Relaxed point defects in TiSn4O10 (P-1)

Each is one defect in a periodic cell, named by the atoms that it adds and removes. Nearby atoms may have rearranged, and its site needn't be the most stable one. Unless it was free, the lattice is the bulk crystal's, which may come from another functional.

One interstitial H atom (HO80Sn32Ti8, charge +1), loosely relaxed in r2SCAN:
121
Lattice="9.4578 -5.6792 0.0118 9.4711 5.6783 -0.0092 0.011 2.6029 13.1172" pbc="T T T"
Sn 7.092 -2.825 0.016
Sn 4.718 0.001 0.002
Sn 9.457 0.01 0.009
Sn 14.229 0.038 0.012
Sn 7.085 2.831 -0.002
Sn 11.829 2.839 0.002
Sn 9.428 5.611 0.004
Sn 11.903 -2.73 0.093
O 8.042 -4.479 0.784
O 3.286 1.211 0.791
O 7.982 1.164 0.776
O 12.734 1.176 0.775
O 3.817 -1.654 0.863
O 8.555 -1.654 0.867
O 13.338 -1.598 0.895
O 8.544 3.992 0.874
O 6.115 -2.955 1.819
O 10.836 -2.948 1.815
O 0.912 -0.173 1.847
O 6.109 2.732 1.814
O 10.845 2.727 1.811
O 5.641 -0.17 1.857
O 10.383 -0.171 1.858
O 15.141 -0.152 1.869
Ti 4.731 -1.737 2.615
Ti 9.449 -1.728 2.622
Sn 2.368 1.099 2.616
Sn 7.089 1.101 2.618
Sn 11.834 1.097 2.616
Sn 16.585 1.105 2.624
Ti 9.478 3.934 2.623
Ti 14.231 -1.721 2.656
O 8.558 -3.31 3.38
O 3.352 -0.544 3.399
O 8.081 -0.543 3.4
O 12.827 -0.539 3.407
O 3.823 2.378 3.371
O 8.55 2.363 3.364
O 13.285 2.366 3.361
O 8.102 5.138 3.399
O 5.642 -1.837 4.361
O 10.375 -1.833 4.364
O 1.474 1.01 4.449
O 10.931 1.008 4.446
O 5.661 3.845 4.371
O 10.388 3.843 4.354
O 6.2 1.012 4.452
O 15.673 1.011 4.454
Sn 9.468 -3.484 5.241
Sn 7.103 -0.668 5.218
Sn 11.835 -0.673 5.217
Sn 4.726 2.189 5.23
Sn 9.462 2.194 5.217
Sn 14.19 2.184 5.213
Sn 7.122 5.017 5.22
Sn 11.853 5.009 5.211
O 3.825 0.526 6.046
O 8.55 0.533 6.037
O 13.275 0.524 6.037
O 8.559 6.216 6.037
O 8.013 -2.306 6.056
O 12.749 -2.3 6.07
O 8.031 3.383 6.056
O 12.764 3.378 6.052
O 10.369 -3.608 7.098
O 6.174 -0.787 7.066
O 10.898 -0.78 7.069
O 15.09 2.049 7.072
O 5.65 2.068 7.079
O 10.386 2.089 7.065
O 6.178 4.902 7.066
O 10.92 4.903 7.059
Sn 7.05 -2.444 7.876
Sn 11.812 -2.411 7.916
Sn 4.746 0.405 7.894
Sn 9.484 0.443 7.87
Sn 14.176 0.39 7.886
Sn 7.087 3.268 7.9
Sn 11.832 3.273 7.901
Sn 9.47 6.075 7.879
O 8.527 -1.242 8.723
O 3.276 1.592 8.667
O 7.998 1.586 8.671
O 12.722 1.584 8.671
O 17.473 1.6 8.678
O 13.261 -1.242 8.782
O 8.545 4.432 8.761
O 13.296 4.437 8.761
O 10.821 -2.549 9.74
O 10.368 0.219 9.737
O 6.096 3.139 9.725
O 10.848 3.136 9.719
O 15.599 3.145 9.714
O 10.382 5.895 9.731
O 5.659 0.233 9.754
O 15.096 0.236 9.755
Ti 9.356 -1.35 10.381
Sn 2.373 1.446 10.473
Sn 7.104 1.502 10.503
Sn 11.83 1.493 10.504
Sn 16.564 1.495 10.501
Ti 9.465 4.326 10.507
Ti 14.203 4.326 10.503
Ti 4.745 4.356 10.509
O 8.564 -2.886 11.282
O 8.124 -0.144 11.319
O 12.816 -0.114 11.342
O 3.723 2.809 11.293
O 8.557 2.761 11.257
O 13.303 2.764 11.262
O 12.831 5.537 11.304
O 8.091 5.556 11.302
H 11.345 -2.007 11.815
O 10.587 -1.521 12.222
O 5.636 4.257 12.243
O 15.137 4.274 12.241
O 6.199 1.433 12.331
O 10.913 1.415 12.34
O 15.685 1.443 12.345
O 10.376 4.262 12.25
O 10.93 7.101 12.314

One interstitial H atom (HO80Sn32Ti8, charge -1), loosely relaxed in r2SCAN:
121
Lattice="9.4578 -5.6792 0.0118 9.4711 5.6783 -0.0092 0.011 2.6029 13.1172" pbc="T T T"
Sn 7.115 2.841 -0.002
Sn 11.83 2.839 0
O 17.215 1.077 0.716
H 10.154 -4.461 0.822
O 8.583 -1.701 0.847
O 3.256 1.166 0.772
O 8.002 1.16 0.776
O 12.736 1.163 0.773
O 3.816 -1.654 0.88
O 13.325 -1.669 0.863
O 8.585 4.011 0.857
O 6.109 -2.907 1.847
O 6.146 2.741 1.817
O 10.828 2.651 1.791
O 10.918 -2.906 1.853
O 10.369 -0.181 1.865
O 15.055 -0.155 1.892
O 5.64 -0.146 1.858
O 10.541 5.293 2.182
Ti 4.737 -1.731 2.625
Ti 9.474 -1.744 2.612
Ti 14.218 -1.739 2.622
Sn 2.403 1.094 2.636
Sn 7.112 1.095 2.624
Sn 11.839 1.081 2.618
Sn 16.542 1.095 2.619
Ti 9.502 3.923 2.621
O 8.579 -3.357 3.343
O 8.071 -0.582 3.386
O 12.813 -0.568 3.401
O 8.557 2.309 3.41
O 3.852 2.352 3.366
O 13.285 2.362 3.37
O 8.059 5.115 3.379
O 3.433 -0.52 3.459
O 5.657 -1.856 4.373
O 10.367 -1.838 4.366
O 5.65 3.833 4.365
O 10.387 3.805 4.417
O 1.525 1.043 4.488
O 6.202 0.989 4.453
O 10.95 0.99 4.455
O 15.67 1.005 4.462
Sn 9.464 -3.499 5.224
Sn 7.111 -0.686 5.214
Sn 11.848 -0.682 5.217
Sn 4.74 2.175 5.229
Sn 9.468 2.174 5.233
Sn 14.202 2.189 5.23
Sn 7.128 4.993 5.201
Sn 11.844 4.999 5.212
O 8.012 -2.326 6.041
O 8.559 0.51 6.03
O 13.296 0.523 6.041
O 8.575 6.192 6.024
O 12.763 -2.31 6.058
O 3.824 0.522 6.055
O 8.022 3.365 6.064
O 12.771 3.376 6.061
O 10.375 -3.61 7.076
O 6.174 -0.78 7.058
O 10.924 -0.779 7.054
O 5.649 2.074 7.081
O 10.387 2.069 7.076
O 15.122 2.074 7.083
O 6.188 4.907 7.052
O 10.927 4.907 7.07
Sn 7.101 -2.397 7.909
Sn 11.825 -2.412 7.902
Sn 4.741 0.407 7.896
Sn 9.468 0.409 7.876
Sn 14.21 0.41 7.894
Sn 7.093 3.28 7.906
Sn 11.832 3.27 7.898
Sn 9.483 6.091 7.884
O 8.555 -1.218 8.706
O 3.277 1.592 8.669
O 7.995 1.602 8.657
O 12.75 1.602 8.666
O 17.475 1.599 8.667
O 13.29 -1.238 8.769
O 8.561 4.445 8.755
O 13.294 4.436 8.75
O 10.829 -2.566 9.676
O 5.644 0.247 9.748
O 15.146 0.24 9.737
O 10.388 0.289 9.695
O 6.128 3.156 9.728
O 10.864 3.163 9.717
O 15.603 3.16 9.724
O 10.39 5.917 9.743
Ti 9.497 -1.31 10.505
Sn 2.37 1.519 10.501
Sn 7.111 1.499 10.495
Sn 11.837 1.504 10.493
Sn 16.585 1.517 10.503
Ti 9.486 4.348 10.507
Ti 14.196 4.348 10.506
Ti 4.753 4.366 10.512
O 13.304 2.771 11.243
O 8.582 -2.907 11.264
O 8.054 -0.135 11.3
O 12.906 -0.065 11.31
O 3.826 2.789 11.256
O 8.572 2.759 11.254
O 8.097 5.557 11.299
O 12.821 5.558 11.293
O 10.526 -1.172 11.945
O 10.375 4.267 12.244
O 15.059 4.296 12.248
O 6.204 1.443 12.34
O 15.683 1.438 12.343
O 5.655 4.268 12.261
O 10.95 7.106 12.328
O 11.004 1.494 12.363
Sn 7.079 -0.237 13.121
Sn 11.878 -0.212 13.119
Sn 4.738 2.604 13.116
Sn 9.479 2.594 13.114
Sn 14.215 2.608 13.112
Sn 18.882 2.581 13.109

One interstitial H atom (HO80Sn32Ti8, charge +1), relaxed in HSE06:
121
Lattice="9.4578 -5.6792 0.0118 9.4711 5.6783 -0.0092 0.011 2.6029 13.1172" pbc="T T T"
Sn 7.093 -2.827 0.016
Sn 4.717 -0.003 0.001
Sn 9.455 0.01 0.01
Sn 14.231 0.04 0.014
Sn 7.083 2.831 -0.004
Sn 11.828 2.839 0.001
Sn 9.424 5.607 0.005
Sn 11.906 -2.725 0.096
O 8.038 -4.481 0.786
O 3.285 1.214 0.79
O 7.98 1.169 0.779
O 12.736 1.182 0.781
O 3.819 -1.652 0.864
O 8.558 -1.653 0.867
O 13.34 -1.595 0.896
O 8.545 3.992 0.873
O 6.12 -2.956 1.819
O 10.844 -2.944 1.817
O 0.908 -0.177 1.845
O 6.111 2.731 1.813
O 10.848 2.726 1.811
O 5.637 -0.174 1.855
O 10.378 -0.173 1.858
O 15.138 -0.155 1.869
Ti 4.731 -1.738 2.615
Ti 9.447 -1.727 2.623
Sn 2.366 1.098 2.615
Sn 7.087 1.1 2.618
Sn 11.833 1.097 2.618
Sn 16.585 1.105 2.626
Ti 9.478 3.931 2.624
Ti 14.232 -1.721 2.657
O 8.562 -3.309 3.38
O 3.349 -0.545 3.396
O 8.078 -0.544 3.4
O 12.825 -0.54 3.406
O 3.827 2.379 3.369
O 8.554 2.364 3.365
O 13.289 2.366 3.36
O 8.102 5.136 3.398
O 5.64 -1.84 4.359
O 10.372 -1.836 4.362
O 1.473 1.002 4.444
O 6.199 1.003 4.449
O 10.93 1.002 4.444
O 5.66 3.843 4.367
O 10.385 3.84 4.352
O 15.673 1.005 4.451
Sn 9.471 -3.484 5.24
Sn 7.105 -0.672 5.22
Sn 11.836 -0.674 5.216
Sn 4.727 2.188 5.228
Sn 9.463 2.194 5.217
Sn 14.19 2.184 5.212
Sn 7.125 5.016 5.218
Sn 11.856 5.007 5.21
O 3.825 0.53 6.047
O 8.552 0.536 6.043
O 13.274 0.528 6.039
O 8.561 6.219 6.037
O 8.014 -2.306 6.06
O 12.749 -2.297 6.069
O 8.03 3.385 6.056
O 12.763 3.379 6.053
O 10.37 -3.612 7.096
O 6.175 -0.791 7.067
O 10.898 -0.78 7.069
O 15.09 2.045 7.07
O 5.65 2.065 7.076
O 10.387 2.086 7.064
O 6.178 4.9 7.063
O 10.92 4.9 7.058
Sn 7.048 -2.445 7.879
Sn 11.812 -2.408 7.914
Sn 4.746 0.406 7.894
Sn 9.487 0.445 7.875
Sn 14.175 0.39 7.887
Sn 7.086 3.271 7.899
Sn 11.832 3.276 7.902
Sn 9.469 6.076 7.879
O 8.529 -1.241 8.73
O 3.274 1.598 8.668
O 8.001 1.594 8.674
O 12.724 1.592 8.677
O 17.47 1.603 8.682
O 13.265 -1.24 8.781
O 8.55 4.435 8.762
O 13.299 4.439 8.763
O 10.823 -2.544 9.74
O 10.364 0.219 9.74
O 6.102 3.142 9.726
O 10.851 3.138 9.721
O 15.597 3.144 9.716
O 10.378 5.896 9.731
O 5.655 0.231 9.754
O 15.093 0.232 9.756
Ti 9.354 -1.348 10.377
Sn 2.372 1.449 10.47
Sn 7.104 1.503 10.501
Sn 11.831 1.495 10.506
Sn 16.562 1.495 10.501
Ti 9.466 4.327 10.508
Ti 14.202 4.329 10.505
Ti 4.747 4.355 10.507
O 8.568 -2.883 11.284
O 8.118 -0.145 11.316
O 12.813 -0.115 11.343
O 3.738 2.803 11.288
O 8.56 2.764 11.259
O 13.306 2.77 11.265
O 12.825 5.54 11.304
O 8.087 5.557 11.302
H 11.326 -2.001 11.814
O 10.579 -1.518 12.226
O 5.632 4.253 12.243
O 15.133 4.273 12.244
O 6.202 1.427 12.329
O 10.919 1.416 12.341
O 15.685 1.439 12.342
O 10.372 4.259 12.251
O 10.929 7.098 12.311

One interstitial H atom (HO80Sn32Ti8, atomic moments summing to 0.9 μB), relaxed in HSE06:
121
Lattice="9.4578 -5.6792 0.0118 9.4711 5.6783 -0.0092 0.011 2.6029 13.1172" pbc="T T T"
Sn 7.087 -2.829 0.01
Sn 4.715 -0.005 0
Sn 9.453 -0.001 0.003
Sn 14.224 0.029 0.005
Sn 9.403 5.579 0
Sn 11.903 -2.736 0.089
O 8.031 -4.481 0.798
O 3.297 1.215 0.802
O 7.978 1.159 0.78
O 12.74 1.179 0.785
O 3.816 -1.657 0.868
O 8.554 -1.653 0.879
O 13.328 -1.599 0.901
O 8.535 3.967 0.892
O 6.112 -2.955 1.818
O 10.846 -2.944 1.819
O 6.106 2.723 1.815
O 10.852 2.724 1.811
O 10.373 5.491 1.838
O 5.635 -0.176 1.859
O 10.381 -0.173 1.855
O 15.133 -0.159 1.869
Ti 4.727 -1.743 2.61
Ti 9.451 -1.728 2.622
Sn 2.361 1.096 2.611
Sn 7.088 1.097 2.617
Sn 11.836 1.097 2.619
Sn 16.583 1.105 2.622
Ti 9.479 3.927 2.621
Ti 14.231 -1.724 2.653
O 8.563 -3.308 3.376
O 3.342 -0.545 3.396
O 8.079 -0.543 3.397
O 12.83 -0.538 3.409
O 3.822 2.379 3.371
O 8.554 2.36 3.367
O 13.292 2.365 3.369
O 8.101 5.136 3.398
O 5.64 -1.835 4.351
O 10.382 -1.834 4.356
O 1.466 1.002 4.438
O 6.193 1.004 4.441
O 10.935 1.002 4.442
O 15.675 1.007 4.447
O 5.662 3.845 4.364
O 10.385 3.839 4.353
Sn 9.472 -3.475 5.239
Sn 7.104 -0.669 5.216
Sn 11.849 -0.67 5.222
Sn 4.727 2.191 5.227
Sn 9.464 2.195 5.221
Sn 14.205 2.197 5.225
Sn 7.127 5.019 5.218
Sn 11.851 5.01 5.211
O 8.006 -2.308 6.031
O 3.818 0.535 6.038
O 8.545 0.546 6.024
O 13.292 0.54 6.041
O 8.565 6.222 6.033
O 12.76 -2.296 6.069
O 8.028 3.39 6.054
O 12.764 3.385 6.051
O 6.15 -0.791 7.04
O 10.914 -0.78 7.046
O 10.378 -3.61 7.088
O 5.651 2.069 7.069
O 10.384 2.084 7.058
O 15.121 2.066 7.073
O 6.18 4.908 7.062
O 10.913 4.905 7.055
Sn 7.09 -2.404 7.895
Sn 11.813 -2.396 7.92
Sn 4.746 0.407 7.887
Sn 9.466 0.427 7.872
Sn 14.197 0.418 7.894
Sn 7.081 3.278 7.903
Sn 11.823 3.278 7.897
Sn 9.467 6.089 7.882
O 8.519 -1.203 8.66
O 3.287 1.597 8.656
O 7.982 1.618 8.669
O 12.755 1.623 8.674
O 17.466 1.601 8.679
O 13.279 -1.224 8.774
O 8.547 4.444 8.759
O 13.292 4.444 8.756
O 10.87 -2.567 9.737
O 5.649 0.229 9.748
O 10.391 0.294 9.672
O 6.092 3.146 9.73
O 15.589 3.141 9.717
O 10.857 3.163 9.719
O 10.377 5.896 9.73
O 15.104 0.236 9.763
Ti 9.404 -1.329 10.438
Sn 2.38 1.445 10.465
Sn 7.102 1.496 10.5
Sn 11.816 1.49 10.486
Sn 16.58 1.501 10.516
Ti 9.463 4.327 10.504
Ti 14.208 4.314 10.49
Ti 4.742 4.356 10.501
O 8.092 -0.103 11.346
O 12.805 -0.121 11.339
O 18.005 2.714 11.327
O 3.748 2.796 11.29
O 8.558 2.767 11.257
O 13.293 2.764 11.263
O 8.08 5.527 11.307
O 12.83 5.533 11.298
H 11.32 -2.045 11.859
O 5.625 4.251 12.247
O 15.122 4.264 12.246
O 10.588 -1.557 12.289
O 6.186 1.432 12.333
O 10.915 1.406 12.339
O 15.657 1.41 12.347
O 10.375 4.249 12.255
O 10.942 7.084 12.316
Sn 7.086 5.42 13.109
Sn 11.843 5.432 13.11

One interstitial H atom (HO80Sn32Ti8, charge -1), loosely relaxed in HSE06:
121
Lattice="9.4578 -5.6792 0.0118 9.4711 5.6783 -0.0092 0.011 2.6029 13.1172" pbc="T T T"
Sn 7.064 -2.836 0.006
Sn 4.727 0.003 0.002
Sn 7.114 2.838 -0.001
Sn 11.832 2.838 0
O 17.216 1.094 0.727
H 10.166 -4.503 0.799
O 8.583 -1.696 0.849
O 3.255 1.172 0.778
O 8.004 1.164 0.78
O 12.737 1.164 0.775
O 3.818 -1.651 0.879
O 13.325 -1.666 0.859
O 8.587 4.011 0.858
O 6.104 -2.906 1.849
O 10.915 -2.915 1.849
O 6.147 2.736 1.816
O 10.84 2.652 1.791
O 10.368 -0.186 1.861
O 15.055 -0.165 1.888
O 5.639 -0.15 1.859
O 10.541 5.284 2.194
Ti 4.735 -1.732 2.625
Ti 9.476 -1.746 2.61
Ti 14.215 -1.743 2.617
Sn 2.403 1.09 2.642
Sn 7.116 1.094 2.628
Sn 11.841 1.079 2.618
Sn 16.537 1.097 2.62
Ti 9.514 3.93 2.625
O 8.579 -3.353 3.345
O 8.075 -0.582 3.387
O 12.811 -0.571 3.398
O 8.561 2.311 3.411
O 3.853 2.352 3.367
O 13.289 2.361 3.372
O 8.059 5.12 3.381
O 3.429 -0.526 3.46
O 5.654 -1.856 4.374
O 10.366 -1.843 4.365
O 5.648 3.832 4.359
O 10.39 3.8 4.421
O 1.519 1.033 4.486
O 6.203 0.984 4.45
O 10.95 0.983 4.45
O 15.667 1.001 4.458
Sn 9.463 -3.499 5.225
Sn 7.114 -0.687 5.213
Sn 11.849 -0.682 5.215
Sn 4.742 2.176 5.226
Sn 9.468 2.173 5.231
Sn 14.203 2.19 5.23
Sn 7.128 4.993 5.199
Sn 11.847 4.997 5.213
O 8.013 -2.321 6.044
O 8.559 0.514 6.034
O 13.298 0.527 6.043
O 8.572 6.198 6.027
O 12.761 -2.308 6.058
O 3.826 0.527 6.057
O 8.019 3.37 6.064
O 12.77 3.378 6.064
O 10.375 -3.614 7.075
O 6.177 -0.781 7.057
O 10.925 -0.782 7.052
O 5.649 2.072 7.079
O 10.385 2.066 7.075
O 15.123 2.072 7.082
O 6.188 4.905 7.051
O 10.927 4.905 7.07
Sn 7.101 -2.393 7.913
Sn 11.825 -2.411 7.902
Sn 4.741 0.408 7.896
Sn 9.466 0.409 7.878
Sn 14.21 0.412 7.895
Sn 7.092 3.282 7.908
Sn 11.829 3.272 7.901
Sn 9.481 6.092 7.885
O 8.556 -1.214 8.71
O 3.279 1.597 8.671
O 7.994 1.609 8.662
O 12.751 1.608 8.667
O 17.477 1.605 8.671
O 13.294 -1.234 8.768
O 8.563 4.448 8.756
O 13.296 4.439 8.752
O 10.837 -2.563 9.675
O 5.64 0.246 9.749
O 15.139 0.239 9.739
O 10.388 0.291 9.691
O 6.129 3.158 9.728
O 10.864 3.165 9.719
O 15.604 3.159 9.725
O 10.384 5.916 9.744
Ti 9.508 -1.302 10.513
Sn 2.37 1.519 10.499
Sn 7.11 1.502 10.495
Sn 11.838 1.506 10.489
Sn 16.584 1.517 10.5
Ti 9.487 4.349 10.508
Ti 14.195 4.35 10.508
Ti 4.751 4.367 10.512
O 13.305 2.775 11.244
O 8.582 -2.904 11.265
O 8.051 -0.126 11.304
O 12.9 -0.066 11.306
O 3.828 2.792 11.259
O 8.573 2.765 11.257
O 8.094 5.558 11.3
O 12.818 5.56 11.293
O 10.526 -1.165 11.932
O 10.372 4.266 12.244
O 15.057 4.293 12.245
O 6.201 1.442 12.339
O 15.685 1.434 12.339
O 5.651 4.266 12.261
O 10.95 7.099 12.322
O 10.999 1.488 12.354
Sn 11.876 -0.211 13.116
Sn 9.479 2.595 13.113
Sn 14.216 2.607 13.11
Sn 18.869 2.564 13.098

One interstitial F atom (FO80Sn32Ti8, charge -1), loosely relaxed in r2SCAN:
121
Lattice="9.4578 -5.6792 0.0118 9.4711 5.6783 -0.0092 0.011 2.6029 13.1172" pbc="T T T"
Sn 7.086 -2.832 0.007
Sn 14.188 -0.002 0.004
Sn 7.096 2.843 0.013
Sn 11.829 2.837 0.004
O 7.992 -4.5 0.786
O 8.55 -1.65 0.823
O 3.275 1.164 0.776
O 8.005 1.174 0.784
O 12.731 1.173 0.786
O 3.82 -1.663 0.861
O 13.286 -1.665 0.873
O 8.565 4.024 0.852
O 10.783 -3.029 1.687
O 6.107 -2.947 1.825
O 10.388 -0.165 1.835
O 6.124 2.729 1.824
O 10.843 2.723 1.817
O 0.904 -0.169 1.86
O 5.649 -0.178 1.859
O 15.118 -0.161 1.854
Ti 9.508 -1.77 2.578
Ti 4.71 -1.733 2.621
Ti 14.188 -1.712 2.634
Sn 2.34 1.13 2.616
Sn 7.103 1.083 2.623
Sn 11.827 1.088 2.629
Sn 16.573 1.109 2.621
Ti 9.461 3.943 2.599
O 8.558 -3.309 3.377
O 3.325 -0.526 3.386
O 8.122 -0.55 3.434
O 12.849 -0.515 3.42
O 3.82 2.375 3.354
O 8.548 2.368 3.366
O 13.265 2.371 3.375
O 8.08 5.131 3.388
O 10.649 -1.975 4.026
O 5.589 -1.793 4.352
O 6.183 0.999 4.441
O 15.659 1.018 4.438
O 5.653 3.849 4.369
O 10.382 3.845 4.351
O 1.449 1.026 4.458
O 10.879 0.971 4.456
Sn 7.106 -0.676 5.229
Sn 4.725 2.201 5.217
Sn 9.445 2.216 5.227
Sn 14.21 2.207 5.232
Sn 7.116 5.045 5.222
Sn 11.834 5.027 5.205
Sn 9.462 -3.389 5.252
Sn 11.785 -0.683 5.254
O 7.697 -2.516 5.943
F 9.742 -1.377 6.001
O 3.821 0.536 6.038
O 13.323 0.511 5.977
O 12.745 3.386 6.041
O 8.592 6.224 6.019
O 12.7 -2.322 6.058
O 8.418 0.662 6.102
O 8.032 3.424 6.054
O 10.377 -3.594 7.114
O 6.17 -0.764 7.084
O 5.629 2.095 7.08
O 10.368 2.102 7.067
O 15.02 2.076 7.131
O 6.19 4.919 7.071
O 10.924 4.915 7.064
O 11.321 -0.484 7.361
Sn 7.048 -2.43 7.898
Sn 11.829 -2.386 7.939
Sn 4.731 0.419 7.896
Sn 9.508 0.386 7.859
Sn 14.135 0.374 7.874
Sn 7.107 3.264 7.894
Sn 11.832 3.276 7.895
Sn 9.473 6.095 7.874
O 8.585 -1.275 8.691
O 3.257 1.587 8.671
O 8.024 1.586 8.669
O 12.736 1.611 8.692
O 17.451 1.586 8.666
O 13.381 -1.322 8.783
O 8.565 4.442 8.754
O 13.292 4.443 8.757
O 10.851 -2.524 9.741
O 15.107 0.249 9.746
O 6.166 3.153 9.733
O 10.856 3.165 9.716
O 15.596 3.167 9.734
O 10.377 5.933 9.75
O 5.64 0.253 9.756
O 10.326 0.261 9.802
Ti 9.462 -1.327 10.507
Sn 2.377 1.513 10.51
Sn 7.127 1.495 10.494
Sn 11.826 1.515 10.502
Sn 16.564 1.503 10.503
Ti 4.791 4.35 10.505
Ti 9.472 4.356 10.504
Ti 14.208 4.351 10.512
O 8.057 -0.162 11.291
O 12.829 -0.123 11.282
O 3.841 2.769 11.256
O 8.578 2.762 11.252
O 13.292 2.775 11.26
O 18.022 2.753 11.259
O 8.082 5.544 11.303
O 12.82 5.553 11.303
O 10.38 -1.428 12.218
O 6.208 1.433 12.329
O 10.958 1.437 12.341
O 15.663 1.428 12.342
O 5.655 4.262 12.266
O 10.38 4.27 12.25
O 15.104 4.267 12.26
O 10.947 7.113 12.339
Sn 9.467 -3.064 13.124
Sn 11.86 -0.255 13.083
Sn 4.743 2.596 13.116
Sn 9.477 2.602 13.111
